Relaxed crystal structures

ScGeTe4 (Cmc21), relaxed in rev-vdW-DF2:
{"group": "Cmc2_1", "cell": {"a": 3.915, "b": 16.064, "c": 11.169}, "sites": [["Sc", "4a", 0, 0.1556, 0], ["Ge", "4a", 0, 0.2722, 0.2095], ["Te", "4a", 0, 0.1127, 0.742], ["Te", "4a", 0, 0.214, 0.4377], ["Te", "4a", 0, 0.3992, 0.6999], ["Te", "4a", 0, 0.4844, 0.4855]]}

ScAsTe4 (Cmc21), no spin, relaxed in rev-vdW-DF2:
{"group": "Cmc2_1", "cell": {"a": 4.086, "b": 15.64, "c": 10.953}, "sites": [["Sc", "4a", 0, 0.149, 0], ["As", "4a", 0, 0.2675, 0.2005], ["Te", "4a", 0, 0.1183, 0.7263], ["Te", "4a", 0, 0.2175, 0.4324], ["Te", "4a", 0, 0.4012, 0.6962], ["Te", "4a", 0, 0.4858, 0.4698]]}

ScAsTe4 (Pmn21), no spin, relaxed in rev-vdW-DF2:
{"group": "Pmn2_1", "cell": {"a": 4.041, "b": 8.438, "c": 10.95}, "sites": [["Sc", "2a", 0, 0.8144, 0], ["As", "2a", 0, 0.0262, 0.1995], ["Te", "2a", 0, 0.7601, 0.7271], ["Te", "2a", 0, 0.9342, 0.431], ["Te", "2a", 0, 0.2912, 0.6935], ["Te", "2a", 0, 0.4356, 0.465]]}
